Relaxed structures from a DFT study of Pt on Ga's site in InGaZnO4 (P2/m); Ga and Zn ordered in rows

They can include metastable forms, forms that only their symmetry keeps from distorting, and reference structures, such as a clean host or a free molecule. Many lattices were held, and may come from another functional. Learned potentials proposed many of the starting structures, and made any amorphous part.

A supercell with the defect (23 Ga, 24 In, 96 O, 1 Pt and 24 Zn atoms, charge +2, net moment 1 μB), relaxed in HSE06:
168
Lattice="-6.6269 -7.6318 8.5523 -6.6422 7.5823 -8.6074 -3.3892 -9.5682 -8.6349" pbc="T T T"
O -9.889 -2.031 -14.894
O -13.344 -5.811 -12.827
O -6.696 -5.79 -12.789
O -8.343 -2.949 -12.78
O -10.003 -5.79 -12.663
O -11.645 -2.939 -12.686
O -8.32 2.808 -12.675
In -11.683 -4.863 -11.67
In -8.349 -4.853 -11.653
In -6.685 -1.965 -11.656
In -8.322 0.905 -11.652
In -10.014 -2.023 -11.626
O -11.732 -6.78 -10.672
O -6.704 -3.888 -10.663
O -8.382 -1.016 -10.697
O -8.342 -6.751 -10.539
O -10.014 -3.908 -10.548
Zn -11.683 -6.741 -8.697
Zn -5.094 -6.664 -8.749
Zn -6.701 -3.839 -8.682
Zn -8.345 -1 -8.69
Ga -13.358 -9.625 -8.644
Ga -6.702 -9.587 -8.619
Ga -8.374 -6.728 -8.607
Ga -10.022 -3.883 -8.6
Ga -5.038 -0.994 -8.605
Ga -6.676 1.848 -8.596
Ga -8.318 4.686 -8.594
O -8.404 -4.848 -8.408
O -10.056 -1.998 -8.449
O -6.707 3.729 -8.396
O -13.457 -7.72 -8.338
O -9.973 -7.656 -8.308
O -6.737 -7.695 -8.35
O -11.627 -4.808 -8.313
O -4.985 -4.769 -8.264
O -6.638 -1.908 -8.314
O -8.28 0.934 -8.316
O -13.347 -9.653 -6.468
O -8.405 -6.726 -6.455
O -10.048 -3.879 -6.467
O -11.683 -1.044 -6.477
O -9.943 -9.551 -6.369
O -6.724 -9.603 -6.442
O -15.138 -6.798 -6.359
O -11.61 -6.695 -6.369
O -13.256 -3.84 -6.372
O -3.405 -3.812 -6.43
O -5.059 -1.005 -6.442
O -6.7 1.827 -6.437
O -8.337 4.653 -6.428
O -4.963 -6.564 -6.305
O -6.64 -3.773 -6.337
O -8.277 -0.954 -6.345
O -9.91 1.878 -6.335
O -4.908 4.711 -6.292
Ga -8.338 -10.53 -6.17
Ga -9.995 -7.67 -6.161
Pt -3.444 -7.718 -6.178
Ga -11.64 -4.808 -6.159
Ga -14.868 -10.651 -6.14
Zn -11.627 -10.567 -6.088
Zn -13.251 -7.745 -6.089
Zn -6.761 -7.683 -6.059
Zn -8.345 -4.787 -6.062
Ga -5.018 -4.645 -6.094
Zn -9.98 -1.947 -6.059
Ga -6.666 -1.895 -6.121
Ga -8.299 0.918 -6.131
Zn -5.097 -10.605 -6.039
Zn -3.348 -1.872 -6.032
Zn -4.996 0.924 -6.032
Zn -6.635 3.743 -6.013
O -8.345 -10.521 -4.228
O -10.005 -7.674 -4.228
O -3.435 -7.705 -4.213
O -11.65 -4.815 -4.226
O -5.015 -4.773 -4.184
O -13.292 -1.967 -4.226
O -6.659 -1.925 -4.183
O -8.298 0.908 -4.186
O -9.994 -13.378 -4.133
O -11.634 -10.527 -4.105
O -13.311 -7.67 -4.133
O -6.649 -7.638 -4.102
O -8.303 -4.783 -4.085
O -9.945 -1.93 -4.077
O -11.594 0.904 -4.103
O -3.322 -1.911 -4.049
O -4.967 0.935 -4.043
In -11.663 -12.447 -3.129
In -8.353 -12.426 -3.148
In -9.998 -9.576 -3.095
In -6.685 -9.57 -3.086
In -11.647 -6.72 -3.107
In -8.342 -6.704 -3.098
In -13.29 -3.866 -3.1
In -9.979 -3.852 -3.085
In -6.673 -3.826 -3.06
In -11.622 -1.007 -3.103
In -8.308 -0.986 -3.054
In -1.674 -0.971 -3.062
In -9.951 1.849 -3.113
In -3.319 1.877 -3.058
In -5.053 -6.685 -3.032
In -3.346 -3.824 -3.044
In -4.993 -0.977 -3.045
In -6.64 1.865 -3.034
O -11.67 -14.378 -2.129
O -6.727 -11.501 -2.085
O -8.352 -8.622 -2.105
O -10.009 -5.772 -2.1
O -3.373 -5.771 -2.09
O -11.654 -2.911 -2.089
O -5.018 -2.894 -2.053
O -8.384 -14.358 -2.009
O -9.984 -11.504 -1.977
O -11.658 -8.624 -2
O -5.022 -8.608 -1.968
O -13.299 -5.772 -1.996
O -6.681 -5.74 -1.956
O -6.664 -0.045 -2.043
O -8.318 -2.888 -1.948
O -1.673 -2.867 -1.927
O -9.975 -0.018 -1.933
O -3.3 -0.01 -1.909
Ga -8.365 -14.34 -0.153
Zn -13.254 -0.144 -0.174
Ga -10.016 -11.476 -0.05
Zn -6.684 -11.473 -0.106
Zn -8.33 -8.612 -0.119
Zn -9.978 -5.767 -0.117
Zn -3.343 -5.743 -0.087
Zn -11.614 -2.935 -0.108
Zn -4.985 -2.879 -0.073
Zn -6.631 -0.029 -0.063
Ga -5.028 -8.614 -0.014
Ga -6.675 -5.752 -0.012
Ga -8.32 -2.902 -0.011
O -10.051 -9.601 0.138
O -11.693 -6.749 0.146
O -8.416 -12.512 0.247
O -5.061 -6.728 0.167
O -6.703 -3.869 0.196
O -8.357 -1.015 0.196
O -9.98 -15.295 0.349
O -6.629 -9.539 0.275
O -8.27 -6.679 0.285
O -9.91 -3.835 0.289
O -3.279 -3.808 0.306
O -11.56 -0.988 0.328
O -1.697 -1.001 0.27
O -4.91 -0.937 0.328
O -6.685 -5.773 2.146
O -8.25 -8.574 2.238
O -9.902 -5.739 2.249
O -8.337 -2.922 2.15
O -4.903 -2.841 2.273
Ga -6.64 -9.535 2.439
Ga -8.286 -6.696 2.423
Zn -8.34 -12.305 2.527
Zn -4.981 -6.693 2.515
Ga -9.915 -3.874 2.451
Zn -6.624 -3.834 2.51
Ga -3.307 -3.833 2.467
O -8.301 -6.705 4.374
In -6.641 -5.743 5.437
O -6.654 -7.635 6.502
